Relaxed point defects in BeCN2 (I-4m2)

Each is one defect in a periodic cell, named by the atoms that it adds and removes. Nearby atoms may have rearranged, and its site needn't be the most stable one. Unless it was free, the lattice is the bulk crystal's, which may come from another functional.

One interstitial As atom (AsBe20C20N40, charge -3), loosely relaxed in r2SCAN:
81
Lattice="2.9701 2.9701 8.5706 7.4253 -4.4552 4.2853 5.9402 8.9103 0" pbc="T T T"
N 3.043 1.444 0.876
N 6.605 8.277 1.209
C 3.096 -1.518 2.116
C 2.919 1.448 2.087
C 5.798 1.474 2.193
C 5.912 4.359 2.156
C 6.238 7.83 2.247
N 9.558 4.479 3.207
N 2.816 1.479 3.303
N 8.512 1.558 3.326
N 5.961 7.3 3.336
N 8.948 7.373 3.341
N 5.9 -1.322 3.374
N 5.646 1.538 3.401
N 5.863 4.423 3.37
Be 7.394 -1.224 4.236
Be 4.342 4.446 4.247
Be 10.883 4.564 4.173
Be 7.408 7.356 4.201
Be 4.445 -1.433 4.304
Be 4.219 1.501 4.306
Be 7.081 1.697 4.342
Be 9.634 1.519 4.583
Be 6.979 4.374 4.611
As 11.486 2.548 4.912
N 7.309 8.891 4.942
N 7.547 -2.594 5.152
N 10.146 -0.177 5.202
N 7.251 0.174 5.198
N 4.24 2.976 5.172
N 7.435 5.896 5.226
N 10.576 5.985 5.192
N 4.328 0.031 5.283
N 7.046 3.003 5.356
N 9.168 2.381 5.912
C 7.628 8.711 6.122
C 4.613 3.03 6.336
C 7.388 -2.742 6.35
C 10.265 -0.147 6.41
C 7.357 0.09 6.409
C 7.935 2.808 6.377
C 10.424 5.92 6.403
C 10.359 2.648 6.533
C 7.419 5.868 6.454
C 10.367 8.97 6.506
N 7.935 8.406 7.224
N 4.825 3.115 7.53
N 13.217 5.987 7.55
N 10.35 -0.051 7.626
N 7.441 -0.015 7.621
N 7.706 2.97 7.65
N 10.316 5.882 7.62
N 7.386 5.824 7.67
N 10.442 8.999 7.729
N 10.505 2.956 7.773
Be 6.267 2.997 8.438
Be 11.957 2.993 8.502
Be 3.408 3.331 8.533
Be 5.877 5.882 8.53
Be 14.69 5.905 8.486
Be 8.816 8.655 8.522
Be 8.889 -0.059 8.552
Be 5.974 -0.016 8.595
Be 9.063 2.917 8.584
Be 8.889 5.799 8.571
Be 11.818 5.953 8.558
N 8.831 -1.562 9.442
N 11.912 1.432 9.447
N 11.829 7.41 9.438
N 8.998 1.344 9.529
N 6.163 1.465 9.472
N 11.921 4.494 9.496
N 8.894 7.254 9.51
N 8.958 4.39 9.564
C 9.179 -1.424 10.611
C 12.201 7.419 10.629
C 8.925 1.467 10.733
C 11.869 1.501 10.658
C 11.706 4.511 10.698
N 9.438 -1.228 11.787
N 11.84 1.593 11.876

One interstitial As atom (AsBe20C20N40, charge -1), loosely relaxed in r2SCAN:
81
Lattice="2.9701 2.9701 8.5706 7.4253 -4.4552 4.2853 5.9402 8.9103 0" pbc="T T T"
As 5.668 7.476 0.828
N 2.933 1.44 0.867
N 7.176 8.063 1.92
C 2.95 1.449 2.086
C 5.911 1.406 2.091
C 8.474 7.524 2.095
C 5.932 4.356 2.152
C 6.109 7.715 2.652
N 5.904 -1.394 3.275
N 2.962 1.467 3.307
N 5.916 1.535 3.305
N 8.856 4.461 3.321
N 8.823 7.361 3.344
N 8.898 1.509 3.362
N 5.918 4.514 3.363
N 5.923 7.388 3.843
Be 10.286 7.405 4.127
Be 7.348 -1.307 4.241
Be 1.481 1.459 4.2
Be 4.417 1.461 4.239
Be 7.389 1.57 4.235
Be 10.335 4.51 4.201
Be 10.365 1.425 4.253
Be 4.434 4.424 4.283
Be 7.415 4.501 4.268
Be 7.51 7.405 4.423
N 4.428 -0.015 5.137
N 7.362 0.135 5.144
N 7.403 3.017 5.144
N 10.429 2.971 5.127
N 7.334 -2.729 5.166
N 10.352 -0.022 5.2
N 4.44 2.921 5.155
N 10.37 5.939 5.157
N 7.474 9.007 5.221
N 7.49 5.878 5.291
C 7.358 -2.853 6.381
C 10.39 -0.027 6.419
C 7.403 0.064 6.364
C 10.409 2.939 6.363
C 4.407 2.979 6.378
C 7.403 2.972 6.367
C 10.356 5.898 6.376
C 10.376 8.841 6.36
C 7.414 8.905 6.427
C 7.424 5.857 6.504
N 7.44 -0.023 7.576
N 10.41 -0.036 7.637
N 7.405 2.917 7.584
N 10.394 2.891 7.578
N 4.378 3.073 7.597
N 10.343 5.847 7.6
N 13.311 5.927 7.596
N 7.381 8.72 7.641
N 10.382 8.768 7.585
N 7.387 5.861 7.725
Be 8.897 -0.028 8.493
Be 8.873 2.859 8.505
Be 11.827 5.911 8.528
Be 8.915 8.513 8.46
Be 6.006 0.047 8.613
Be 5.933 2.839 8.587
Be 8.892 5.758 8.563
Be 5.898 5.908 8.585
Be 11.815 2.883 8.666
N 8.883 -1.518 9.345
N 8.931 1.411 9.41
N 8.883 4.284 9.444
N 11.867 7.386 9.447
N 6.113 1.428 9.483
N 11.764 1.379 9.544
N 11.752 4.456 9.493
N 8.923 7.173 9.51
C 8.815 -1.413 10.556
C 8.89 1.486 10.627
C 11.826 4.476 10.71
C 11.843 7.412 10.668
C 11.823 1.451 10.758
N 14.716 7.647 11.767
N 11.851 1.56 11.974
Be 10.257 -1.067 12.649

One interstitial As atom (AsBe20C20N40, charge +1), loosely relaxed in r2SCAN:
81
Lattice="2.9701 2.9701 8.5706 7.4253 -4.4552 4.2853 5.9402 8.9103 0" pbc="T T T"
N 5.816 7.302 0.802
N 2.918 1.215 0.897
N 2.999 4.039 0.915
C 2.975 1.374 2.106
C 5.983 4.413 2.121
C 8.887 7.392 2.097
C 5.966 1.5 2.198
C 5.595 7.228 2.151
N 3.019 1.587 3.308
N 5.989 4.47 3.339
N 5.926 7.469 3.327
N 8.945 7.525 3.309
N 5.968 -1.395 3.411
N 9.054 1.355 3.426
N 6.055 1.549 3.413
N 8.955 4.552 3.412
Be 4.499 1.642 4.244
Be 4.474 4.527 4.248
Be 7.439 7.474 4.17
Be 7.435 -1.52 4.315
Be 4.455 -1.233 4.258
Be 7.52 1.455 4.334
Be 7.461 4.468 4.29
Be 10.375 4.864 4.34
N 7.459 8.975 5.056
N 7.407 -3.05 5.197
N 7.484 -0.035 5.238
N 4.47 0.228 5.167
N 7.532 2.971 5.216
N 4.486 3.089 5.16
N 7.427 5.994 5.162
N 10.371 6.351 5.273
As 11.442 2.229 5.44
N 10.446 3.813 5.664
C 7.52 8.775 6.248
C 10.387 -0.22 6.408
C 4.522 0.096 6.374
C 7.457 2.908 6.438
C 4.437 2.992 6.375
C 7.42 5.87 6.378
C 13.351 5.894 6.419
C 7.468 -0.05 6.461
C 10.385 6.214 6.482
C 10.3 3.607 6.886
N 7.561 8.489 7.442
N 10.388 0.051 7.601
N 4.398 2.867 7.59
N 7.412 5.717 7.595
N 13.362 5.963 7.64
N 10.49 8.81 7.582
N 7.457 -0.068 7.682
N 7.385 2.835 7.656
N 10.393 5.944 7.68
N 10.298 3.076 7.97
Be 9.043 8.681 8.411
Be 8.934 -2.904 8.512
Be 5.868 2.783 8.526
Be 5.935 5.599 8.535
Be 8.895 11.853 8.521
Be 8.918 -0.008 8.59
Be 8.866 5.838 8.574
Be 11.912 5.948 8.599
Be 11.913 8.813 8.565
Be 8.753 2.907 8.717
Be 11.947 2.999 8.691
N 8.949 -1.497 9.516
N 5.841 1.344 9.455
N 8.843 1.414 9.548
N 11.902 1.507 9.494
N 8.916 7.341 9.466
N 11.895 7.378 9.541
N 8.797 4.423 9.555
N 11.949 4.497 9.557
C 11.875 1.429 10.714
C 14.82 7.43 10.734
C 8.902 1.477 10.766
C 11.981 4.439 10.772
C 11.919 7.439 10.76
N 11.87 1.348 11.932
N 14.782 7.479 11.963
Be 13.504 3.773 12.583

One interstitial As atom (AsBe20C20N40, charge +3), loosely relaxed in r2SCAN:
81
Lattice="2.9701 2.9701 8.5706 7.4253 -4.4552 4.2853 5.9402 8.9103 0" pbc="T T T"
N 2.972 1.25 0.892
N 5.989 7.319 0.886
N 3.063 4.034 0.978
C 3.013 -1.537 2.114
C 2.948 1.366 2.106
C 5.933 1.46 2.132
C 5.965 4.429 2.115
C 5.957 7.369 2.114
N 2.927 1.537 3.317
N 5.907 4.474 3.332
N 5.94 7.428 3.335
N 8.935 7.452 3.334
N 5.964 -1.442 3.404
N 5.886 1.495 3.35
N 8.85 4.442 3.422
N 9.432 1.665 3.495
Be 7.441 7.417 4.203
Be 7.432 -1.538 4.31
Be 4.461 -1.309 4.278
Be 4.357 1.577 4.254
Be 4.473 4.475 4.318
Be 7.279 4.592 4.259
Be 8.956 3.041 4.366
Be 10.449 4.824 4.37
Be 6.998 1.377 4.503
As 11.025 1.347 4.584
N 7.447 2.911 5.128
N 7.436 8.922 5.114
N 7.429 -3.038 5.221
N 7.419 -0.024 5.241
N 4.433 0.153 5.192
N 4.473 3.013 5.191
N 7.409 5.974 5.189
N 10.405 6.237 5.27
N 10.095 3.56 5.449
C 7.641 8.81 6.29
C 4.594 0.054 6.396
C 7.454 2.901 6.392
C 4.442 2.954 6.413
C 7.434 5.892 6.41
C 13.354 5.891 6.441
C 10.434 -0.251 6.493
C 7.515 -0.049 6.469
C 10.432 6.096 6.481
C 10.284 3.295 6.627
N 7.868 8.655 7.498
N 4.429 2.876 7.631
N 7.451 2.869 7.586
N 7.448 5.798 7.627
N 10.657 8.83 7.604
N 7.573 -0.074 7.68
N 10.419 0.014 7.669
N 10.446 5.887 7.687
N 13.349 5.928 7.666
N 10.442 2.936 7.77
Be 8.893 -2.911 8.523
Be 5.951 5.649 8.53
Be 9.265 8.824 8.536
Be 6.102 -0.067 8.557
Be 5.884 2.806 8.569
Be 11.937 2.886 8.607
Be 8.941 5.854 8.554
Be 11.917 5.897 8.558
Be 8.911 11.825 8.577
Be 8.969 -0.01 8.654
Be 8.931 2.901 8.663
N 5.997 1.362 9.465
N 8.927 1.45 9.533
N 11.929 1.46 9.518
N 8.919 4.401 9.485
N 8.991 7.367 9.463
N 11.943 7.36 9.549
N 8.95 -1.511 9.551
N 11.964 4.378 9.658
C 11.894 1.447 10.739
C 11.875 7.384 10.747
C 8.936 1.483 10.757
C 12.206 4.472 10.829
C 14.83 7.403 10.769
N 11.884 1.431 11.961
N 14.79 7.417 11.999

One interstitial As atom (AsBe20C20N40, charge -2, atomic moments summing to 0.6 μB), loosely relaxed in r2SCAN:
81
Lattice="2.9701 2.9701 8.5706 7.4253 -4.4552 4.2853 5.9402 8.9103 0" pbc="T T T"
N 6.296 7.511 0.853
C 3.086 -1.484 2.092
C 2.916 1.435 2.061
C 5.997 4.51 2.098
C 6.143 7.481 2.073
C 5.802 1.565 2.162
N 2.836 1.491 3.279
N 5.986 4.474 3.317
N 5.967 7.428 3.276
N 8.944 7.431 3.315
N 5.922 -1.386 3.394
N 8.54 1.407 3.366
N 5.691 1.527 3.375
N 9.017 4.489 3.405
Be 10.567 4.694 4.195
Be 7.43 7.428 4.229
Be 4.442 -1.378 4.277
Be 7.401 -1.425 4.266
Be 4.26 1.539 4.264
Be 7.086 1.621 4.339
Be 4.519 4.489 4.254
Be 7.361 4.358 4.406
Be 9.533 1.273 4.706
As 11.11 2.728 4.951
N 7.337 8.894 5.032
N 7.51 -2.925 5.157
N 7.283 0.008 5.225
N 4.369 0.076 5.202
N 4.318 3.01 5.15
N 7.458 5.96 5.193
N 10.458 6.071 5.209
N 10.171 -0.262 5.251
N 7.106 2.989 5.273
N 9.077 2.152 6.067
C 7.747 8.936 6.205
C 7.391 -2.944 6.372
C 4.622 0.044 6.398
C 7.456 -0.014 6.433
C 7.851 2.77 6.378
C 4.525 2.998 6.35
C 7.422 5.98 6.415
C 10.406 5.999 6.43
C 10.371 -0.177 6.451
C 10.229 2.639 6.648
N 8.129 8.986 7.325
N 7.598 -0.033 7.643
N 10.502 -0.007 7.648
N 4.649 2.994 7.564
N 7.61 3.028 7.635
N 7.391 5.999 7.639
N 10.367 5.957 7.649
N 13.257 5.96 7.588
N 10.749 8.901 7.6
N 10.421 3.027 7.848
Be 6.173 2.983 8.409
Be 3.193 3.062 8.487
Be 11.899 3.056 8.54
Be 5.897 5.846 8.517
Be 14.741 5.903 8.497
Be 9.23 8.951 8.495
Be 6.158 -0.021 8.582
Be 9.023 -0.014 8.557
Be 8.954 3.001 8.616
Be 8.884 5.984 8.551
Be 11.864 5.952 8.597
N 8.903 -1.545 9.41
N 6.144 1.476 9.447
N 5.98 4.376 9.419
N 8.981 7.498 9.444
N 9.008 1.409 9.535
N 11.98 1.508 9.454
N 11.932 4.51 9.537
N 8.898 4.552 9.524
N 11.941 7.423 9.524
C 9.035 -1.433 10.618
C 8.946 1.478 10.745
C 11.895 1.489 10.668
C 11.729 4.451 10.743
C 11.962 7.434 10.755
N 15.079 7.655 11.823
N 11.833 1.471 11.89

One interstitial As atom (AsBe20C20N40, atomic moments summing to 0.7 μB), loosely relaxed in r2SCAN:
81
Lattice="2.9701 2.9701 8.5706 7.4253 -4.4552 4.2853 5.9402 8.9103 0" pbc="T T T"
As 5.584 7.467 0.804
N 2.943 1.462 0.878
N 7.205 7.978 1.862
C 5.914 1.41 2.105
C 2.961 1.461 2.098
C 8.481 7.519 2.135
C 5.924 4.356 2.158
C 6.106 7.644 2.6
N 5.929 -1.383 3.287
N 2.971 1.463 3.318
N 5.914 1.537 3.319
N 8.866 4.467 3.325
N 8.879 7.369 3.345
N 8.899 1.52 3.36
N 5.909 4.512 3.369
N 5.94 7.374 3.805
Be 7.383 -1.303 4.248
Be 10.365 1.419 4.245
Be 1.481 1.454 4.199
Be 4.424 1.469 4.248
Be 7.395 1.575 4.234
Be 10.352 4.523 4.199
Be 10.334 7.405 4.172
Be 4.416 4.436 4.282
Be 7.413 4.505 4.27
Be 7.517 7.404 4.425
N 7.375 0.14 5.148
N 7.418 3.021 5.148
N 10.495 2.974 5.127
N 7.357 -2.729 5.163
N 4.436 -0.015 5.168
N 10.357 -0.01 5.207
N 4.434 2.93 5.169
N 10.387 5.944 5.163
N 7.48 8.987 5.198
N 7.498 5.889 5.285
C 7.372 -2.862 6.377
C 10.374 -0.016 6.427
C 7.385 0.062 6.365
C 10.419 2.938 6.367
C 4.419 2.979 6.389
C 7.403 2.983 6.368
C 10.368 5.901 6.383
C 7.407 8.885 6.404
C 10.377 8.857 6.388
C 7.433 5.865 6.5
N 7.399 -0.038 7.579
N 10.379 -0.025 7.646
N 7.394 2.942 7.587
N 10.376 2.888 7.579
N 4.399 3.064 7.612
N 10.353 5.849 7.606
N 13.322 5.904 7.59
N 7.365 8.7 7.615
N 10.371 8.797 7.619
N 7.398 5.862 7.72
Be 8.866 -0.04 8.49
Be 8.854 2.871 8.513
Be 5.929 2.955 8.537
Be 11.84 5.891 8.529
Be 8.875 8.497 8.457
Be 11.898 8.862 8.545
Be 8.898 5.757 8.571
Be 5.912 5.93 8.587
Be 11.826 2.89 8.667
N 8.872 -1.527 9.344
N 6.059 1.439 9.442
N 8.799 1.406 9.422
N 11.742 1.393 9.541
N 8.89 4.284 9.458
N 11.775 4.442 9.491
N 8.917 7.176 9.515
N 11.864 7.378 9.451
C 8.822 -1.415 10.553
C 8.853 1.489 10.644
C 11.836 4.471 10.708
C 11.846 7.408 10.674
C 11.822 1.463 10.755
N 14.732 7.662 11.763
N 11.869 1.566 11.969
Be 10.269 -1.057 12.651

One interstitial As atom (AsBe20C20N40, charge +2, atomic moments summing to 0.6 μB), loosely relaxed in r2SCAN:
81
Lattice="2.9701 2.9701 8.5706 7.4253 -4.4552 4.2853 5.9402 8.9103 0" pbc="T T T"
N 5.999 7.343 0.893
N 2.99 1.171 0.955
N 3.247 3.872 1.123
C 5.829 1.468 2.145
C 5.981 7.374 2.117
C 8.98 7.357 2.15
C 2.927 1.318 2.165
C 6.001 4.443 2.155
C 3.113 4.163 2.313
N 8.475 1.769 3.253
N 5.979 7.408 3.338
N 6.005 -1.418 3.413
N 2.878 1.529 3.366
N 5.733 1.506 3.361
N 5.928 4.505 3.373
N 8.898 4.492 3.426
N 8.955 7.476 3.366
Be 7.449 7.465 4.235
Be 7.48 -1.497 4.317
Be 4.491 -1.328 4.298
As 10.785 1.005 4.258
Be 7.144 1.443 4.267
Be 4.323 1.564 4.305
Be 8.893 3.017 4.307
Be 7.311 4.634 4.3
Be 10.481 4.75 4.347
Be 4.5 4.496 4.371
N 7.394 8.956 5.147
N 7.459 -3.009 5.198
N 7.469 0.042 5.207
N 4.431 0.117 5.232
N 4.451 3.02 5.232
N 7.42 3.032 5.179
N 7.444 6.025 5.229
N 10.445 6.169 5.238
N 10.149 3.411 5.346
C 7.715 8.84 6.305
C 4.62 0.035 6.434
C 7.544 0.008 6.432
C 7.438 2.961 6.426
C 7.463 5.915 6.446
C 13.366 5.923 6.417
C 4.461 2.951 6.452
C 10.321 3.172 6.535
C 10.432 6.056 6.453
N 7.98 8.67 7.498
N 7.593 -0.044 7.649
N 7.456 2.869 7.623
N 13.34 5.96 7.639
N 10.692 8.838 7.643
N 4.473 2.865 7.669
N 10.457 2.898 7.708
N 7.476 5.786 7.661
N 10.428 5.902 7.664
N 10.45 0.048 7.752
Be 8.845 -2.902 8.549
Be 11.909 5.884 8.53
Be 6.142 -0.081 8.561
Be 8.971 0.018 8.649
Be 5.932 2.758 8.594
Be 8.96 2.915 8.64
Be 11.972 2.909 8.589
Be 6.012 5.568 8.602
Be 8.976 5.864 8.585
Be 9.267 8.838 8.578
Be 8.939 11.83 8.581
N 8.924 -1.481 9.537
N 6.036 1.32 9.504
N 8.946 1.475 9.542
N 8.932 4.402 9.502
N 11.953 4.405 9.466
N 9.058 7.366 9.507
N 11.959 1.496 9.566
N 11.968 7.346 9.553
C 11.678 4.553 10.636
C 11.91 7.403 10.75
C 8.968 1.509 10.764
C 11.958 1.475 10.787
C 14.853 7.422 10.756
N 11.964 1.434 12.011
N 14.845 7.426 11.984
